Relaxed surfaces of CsFCl2 (R3m)

Miller indices refer to the conventional cell with roughly a = 5.7 Å, c = 10.4 Å. A slab's termination, or an adsorbate's site, needn't be the most stable one. Unless it was free, the lattice is the bulk crystal's, which may come from another functional.

A (22-43) slab (16 Cl, 8 Cs and 8 F atoms), relaxed in r2SCAN+rVV10 with the first 13 atoms held:
32
Lattice="7.8034 0 0 -2.2372 9.987 0 0 0 27.523" pbc="T T F"
Cl 2.159 5.728 11.667
F 4.312 2.714 12.275
Cl 4.148 6.173 12.525
Cs 3.354 9.491 12.505
Cl 6.061 3.106 13.029
F 0.411 0.092 13.636
Cl 0.246 3.551 13.887
Cs -0.548 6.869 13.866
Cl 2.159 0.484 14.39
F 2.075 7.457 14.998
Cl 4.148 0.929 15.248
Cs 3.354 4.247 15.228
Cl 3.823 7.849 15.752
F 3.818 6.274 8.29
Cl 7.202 1.67 8.354
Cs 1.276 7.538 8.872
Cl 5.428 0.855 9.285
Cl 4.959 7.508 9.316
Cs 5.467 4.301 9.937
F 3.775 0.086 10.198
Cl -1.544 8.729 10.599
F 0.389 5.348 10.817
Cs 1.706 1.959 11.276
F 5.967 5.142 15.686
Cl 5.712 8.332 16.71
Cs 7.397 1.728 16.85
Cl -0.249 5.181 16.932
Cs 1.142 8.497 17.796
Cl 1.502 5.108 18.208
F 1.605 0.578 18.403
Cl 3.105 1.955 18.433
Cl 4.705 3.405 18.385

A (11-20) slab (10 Cl, 5 Cs and 5 F atoms), relaxed in r2SCAN+rVV10 with the first 4 atoms held:
20
Lattice="4.8941 0 0 2.654 7.3382 0 0 0 28.1978" pbc="T T F"
Cs 0.02 0.019 14.099
F 2.111 2.052 14.099
Cl 3.505 3.407 14.099
Cl 5.091 4.949 14.099
Cl 4.88 4.975 7.686
Cl 3.413 3.385 8.112
Cs 4.726 0.115 8.369
F 2.125 1.929 8.488
Cs 6.05 3.822 10.904
F 3.367 5.752 10.916
Cl 4.748 7.15 11.092
Cl 3.615 1.376 11.286
Cl 3.615 1.376 16.912
Cl 4.748 7.15 17.105
Cs 6.05 3.822 17.294
F 3.367 5.752 17.282
F 2.125 1.929 19.71
Cs 4.726 0.115 19.829
Cl 3.413 3.385 20.086
Cl 4.88 4.975 20.512

A (01-15) slab (14 Cl, 7 Cs and 7 F atoms), relaxed in r2SCAN+rVV10 with the first 13 atoms held:
28
Lattice="5.9089 0 0 2.9545 9.2225 0 0 0 31.9057" pbc="T T F"
Cs 2.954 8.749 13.282
Cl 2.954 1.618 13.882
F 2.954 5.368 14.031
Cl 5.909 7.191 13.98
Cs 5.909 4.016 15.229
Cl 2.954 6.108 15.829
Cl 2.954 2.459 15.927
F 5.909 0.636 15.978
Cs 5.909 8.506 17.176
Cl 5.909 1.375 17.776
F 5.909 5.126 17.925
Cl 2.954 6.949 17.874
Cs 2.954 3.774 19.123
F 2.954 8.936 8.898
Cs 5.909 8.67 9.456
F 5.909 5.731 10.103
Cl 5.909 1.166 10.213
Cs 2.954 4.35 11.371
Cl 5.909 2.71 11.784
Cl 5.909 6.387 11.949
F 2.954 0.851 12.041
Cl 5.909 2.219 19.789
Cl 5.909 5.724 19.886
F 5.909 8.878 19.937
Cs 2.954 8.288 21.044
Cl 2.954 1.174 21.35
Cl 5.909 6.296 21.961
Cl 2.954 2.858 22.655

A (01-15) slab (20 Cl, 10 Cs and 10 F atoms), relaxed in r2SCAN+rVV10 with the first 15 atoms held:
40
Lattice="5.9089 0 0 2.9545 9.2225 0 0 0 37.747" pbc="T T F"
Cl 2.954 6.108 15.829
Cl 2.954 2.459 15.927
F 5.909 0.636 15.978
Cs 5.909 8.506 17.176
Cl 5.909 1.375 17.776
F 5.909 5.126 17.925
Cl 2.954 6.949 17.874
Cs 2.954 3.774 19.123
Cl 5.909 5.865 19.723
Cl 5.909 2.217 19.822
F 2.954 0.393 19.873
Cs 2.954 8.264 21.07
Cl 2.954 1.133 21.67
F 2.954 4.883 21.82
Cl 5.909 6.707 21.769
F 2.954 8.904 8.992
Cs 5.909 8.655 9.527
F 5.909 5.726 10.191
Cl 5.909 1.15 10.295
Cs 2.954 4.354 11.346
Cl 5.909 2.714 11.844
Cl 5.909 6.377 12.036
F 2.954 0.877 12.06
Cs 2.954 8.768 13.399
Cl 2.954 1.641 13.894
F 2.954 5.387 13.96
Cl 5.909 7.171 14.076
Cs 5.909 3.981 15.31
Cs 5.909 3.481 23.073
F 5.909 0.28 23.588
Cl 2.954 1.993 23.686
Cl 2.954 5.669 23.662
Cs 5.909 8.101 24.932
Cl 5.909 0.788 25.586
Cl 2.954 6.538 25.652
F 5.909 3.912 25.849
Cs 2.954 3.351 26.855
Cl 5.909 5.488 27.19
Cl 5.909 1.242 27.686
Cl 5.909 7.221 28.433

A (12-32) slab (14 Cl, 7 Cs and 7 F atoms), relaxed in r2SCAN+rVV10 with the first 10 atoms held:
28
Lattice="7.8034 0 0 1.6645 7.4898 0 0 0 28.7061" pbc="T T F"
Cl 6.061 4.141 12.491
Cs 5.591 0.505 12.631
Cl 8.05 4.735 13.254
F 0.411 1.288 13.636
Cl 2.159 1.81 14.307
Cs 3.354 5.664 14.446
Cl 4.148 2.404 15.07
F 5.977 6.447 15.452
Cl 7.725 6.969 16.122
Cs 7.256 3.333 16.262
Cl 7.59 2.831 7.855
Cl 5.941 1.866 8.968
Cs 5.756 5.566 9.074
F 4.447 0.99 9.914
F 8.279 5.615 10.189
Cs 1.77 2.818 10.747
Cl 2.159 6.331 10.8
Cl 4.089 7.1 11.54
F 4.299 3.663 11.873
Cl 0.277 0.075 16.84
F 2.016 4.113 17.32
Cs 3.367 1.112 18.06
Cl 3.754 4.635 18.07
F 6.062 1.293 19.004
Cl 5.651 5.216 19
Cs 8.809 6.008 19.632
Cl 7.719 2.013 19.848
Cl 1.754 2.742 20.797

A (13-44) slab (18 Cl, 9 Cs and 9 F atoms), relaxed in r2SCAN+rVV10 with the first 12 atoms held:
36
Lattice="7.6725 0 0 2.8578 11.0706 0 0 0 28.3462" pbc="T T F"
Cl 4.676 1.773 12.661
Cl 8.215 6.993 12.86
Cs 4.563 6.689 13.052
F 1.346 0.94 13.187
Cl 1.554 5.329 13.91
Cl 5.093 10.549 14.11
Cs 9.114 10.245 14.301
F 5.897 4.496 14.436
Cl 6.105 8.885 15.159
Cl 6.786 3.034 15.359
Cs 3.135 2.731 15.55
F 2.775 8.052 15.685
Cl 7.442 4.655 8.419
Cs 2.153 7.035 9.292
Cl 6.16 6.172 9.358
F 5.588 1.206 9.584
F 4.966 7.551 10.158
Cl 9.466 10.976 10.419
Cs 6.016 10.502 10.56
F 2.524 4.861 10.946
Cl 2.996 9.368 11.506
Cs 7.609 3.225 11.622
Cl 3.549 3.415 11.725
F 7.356 8.492 12.036
Cl 7.781 1.334 16.382
Cl 3.662 6.694 16.731
Cs 7.788 6.25 16.762
F 4.348 0.54 17.088
Cs 4.634 9.988 17.943
Cl 4.65 5.165 17.994
Cl 8.185 10.108 18.048
F 8.494 3.845 18.179
Cs 5.958 2.306 19.028
Cl 9.208 8.55 19.149
Cl 1.859 2.542 19.246
Cl 2.958 1.068 20.464

A (02-27) slab (18 Cl, 9 Cs and 9 F atoms), relaxed in r2SCAN+rVV10 with the first 16 atoms held:
36
Lattice="5.9089 0 0 2.9545 13.8501 0 0 0 30.3349" pbc="T T F"
Cl 5.909 8.317 13.069
F 2.954 6.519 13.376
Cs 5.909 0.629 13.455
Cl 2.954 2.784 13.755
Cl 5.909 13.036 14.366
F 2.954 11.238 14.673
Cs 5.909 5.349 14.752
Cl 2.954 7.504 15.052
Cl 2.954 3.905 15.662
F 5.909 2.107 15.969
Cs 5.909 10.068 16.048
Cl 2.954 12.223 16.348
Cl 2.954 8.624 16.959
Cs 2.954 0.937 17.345
F 5.909 6.826 17.266
Cl 5.909 3.092 17.645
F 5.909 0.241 9.079
Cs 2.954 0.02 9.647
F 5.909 6.012 9.629
Cl 5.909 1.828 10.227
F 5.909 11.055 10.738
Cs 2.954 5.091 10.841
Cl 5.909 7.074 11.175
Cl 5.909 3.528 11.628
F 2.954 1.785 12.068
Cs 2.954 9.759 12.189
Cl 5.909 11.956 12.443
Cl 2.954 13.373 18.218
Cs 2.954 5.678 18.563
F 5.909 10.813 18.776
Cl 5.909 7.666 19.105
Cl 5.909 4.081 19.606
Cs 2.954 10.422 19.873
Cl 5.909 12.531 19.919
Cl 2.954 0.555 20.946
Cl 5.909 8.511 21.103

A (02-27) slab (26 Cl, 13 Cs and 13 F atoms), relaxed in r2SCAN+rVV10 with the first 16 atoms held:
52
Lattice="5.9089 0 0 2.9545 13.8501 0 0 0 35.521" pbc="T T F"
Cl 2.954 3.905 15.662
F 5.909 2.107 15.969
Cs 5.909 10.068 16.048
Cl 2.954 12.223 16.348
Cl 2.954 8.624 16.959
Cs 2.954 0.937 17.345
F 5.909 6.826 17.266
Cl 5.909 3.092 17.645
Cl 2.954 13.344 18.255
Cs 2.954 5.656 18.641
F 5.909 11.545 18.562
Cl 5.909 7.811 18.942
Cl 5.909 4.213 19.552
F 2.954 2.415 19.859
Cs 2.954 10.375 19.938
Cl 5.909 12.53 20.238
F 5.909 0.196 9.156
Cs 2.954 0.014 9.706
F 5.909 6.023 9.692
Cl 5.909 1.793 10.295
F 5.909 11.091 10.838
Cs 2.954 5.091 10.863
Cl 5.909 7.114 11.217
Cl 5.909 3.508 11.673
F 2.954 1.785 12.073
Cs 2.954 9.779 12.138
Cl 5.909 11.998 12.546
Cl 5.909 8.409 13.079
F 2.954 6.599 13.31
Cs 5.909 0.615 13.558
Cl 2.954 2.791 13.756
Cl 5.909 13.073 14.472
F 2.954 11.258 14.628
Cs 5.909 5.393 14.731
Cl 2.954 7.557 15.043
Cl 5.909 8.983 20.812
F 2.954 7.329 20.983
Cs 5.909 1.19 21.256
Cl 2.954 3.462 21.542
Cl 5.909 13.633 22.159
Cs 5.909 6.049 22.416
F 2.954 11.748 22.434
Cl 2.954 8.137 22.833
Cl 2.954 4.652 23.382
Cs 5.909 10.656 23.735
F 5.909 1.958 23.975
Cl 2.954 12.616 24.27
Cl 2.954 8.94 24.852
Cs 2.954 1.657 25.016
Cl 5.909 3.737 25.016
Cl 5.909 5.655 25.963
Cl 2.954 13.484 26.254

A (21-31) slab (28 Cl, 14 Cs and 14 F atoms), relaxed in r2SCAN+rVV10 with the first 22 atoms held:
56
Lattice="9.7882 0 0 -0.9131 11.3969 0 0 0 29.6962" pbc="T T F"
F 3.438 4.76 12.522
F 8.332 4.76 12.522
Cl -0.062 6.068 12.873
Cl 4.832 6.068 12.873
Cl 1.523 7.558 13.273
Cl 6.418 7.558 13.273
Cs 4.001 9.884 13.897
Cs 8.895 9.884 13.897
F 2.111 0.45 14.424
F 7.005 0.45 14.424
Cl 3.505 1.759 14.775
Cl 8.399 1.759 14.775
Cl 0.196 3.248 15.175
Cl 5.091 3.248 15.175
Cs 2.674 5.574 15.799
Cs 7.568 5.574 15.799
F -0.129 7.538 16.326
F 4.765 7.538 16.326
Cl 1.265 8.846 16.677
Cl 6.159 8.846 16.677
Cl 2.85 10.335 17.077
Cl 7.745 10.335 17.077
Cl 0.109 5.459 7.85
Cs 9.416 0.1 8.881
Cl 5.086 4.438 8.997
Cl 3.365 3.027 9.131
F 5.003 7.876 9.139
F 1.875 1.788 9.246
Cl 9.257 3.875 9.174
Cs 2.627 6.59 10.082
Cs 7.58 6.714 10.145
Cl 5.594 9.371 10.226
F 8.652 2.376 10.421
F -0.525 9.105 10.772
Cl 1.124 10.271 10.988
Cl 3.771 0.147 11.186
Cl 6.367 10.967 11.545
Cs 6.172 2.82 11.878
Cs 1.32 2.655 11.993
Cs 1.303 1.143 17.554
F 8.341 3.413 17.846
Cs 6.228 1.353 17.895
F 3.362 2.996 18.327
Cl -0.085 4.509 18.514
Cl 4.797 4.374 18.776
Cl 6.348 5.778 19.295
Cl 1.581 5.861 19.292
Cs 8.923 8.2 19.407
Cs 3.973 8.302 19.464
F 1.309 10.03 19.837
Cl 8.868 1.53 20.451
Cl 2.632 11.328 20.539
F 6.445 9.038 20.623
Cl 7.157 10.883 20.59
Cs 2.193 3.059 21.002
Cl 5.04 1.345 21.307

A (11-26) slab (14 Cl, 7 Cs and 7 F atoms), relaxed in r2SCAN+rVV10 with the first 12 atoms held:
28
Lattice="7.6725 0 0 3.1218 9.1672 0 0 0 29.0047" pbc="T T F"
F 3.204 7.304 12.716
Cl 2.315 1.149 12.879
Cs 5.967 1.058 13.226
Cl 4.425 4.101 13.272
F 7.755 3.85 14.224
Cl 9.988 6.862 14.387
Cs 5.967 6.771 14.734
Cl 1.304 0.647 14.78
F 4.633 0.396 15.733
Cl 6.866 3.408 15.896
Cs 2.845 3.317 16.243
Cl 8.976 6.36 16.289
F 10.081 8.635 8.757
F 6.54 5.26 9.91
Cs 4.904 8.018 10.138
Cl 8.979 8.152 10.15
F 3.113 1.574 11.237
Cl 5.582 4.717 11.398
Cs 9.172 4.55 11.544
Cl 7.649 7.544 11.938
F 4.533 6.451 17.388
Cl 3.744 0.179 17.456
Cs 10.543 8.984 17.536
Cl 5.936 2.937 17.89
Cl 3.41 5.685 18.942
Cs 6.889 6.015 18.97
Cl 2.736 0.075 19.437
Cl 2.233 4.853 20.535
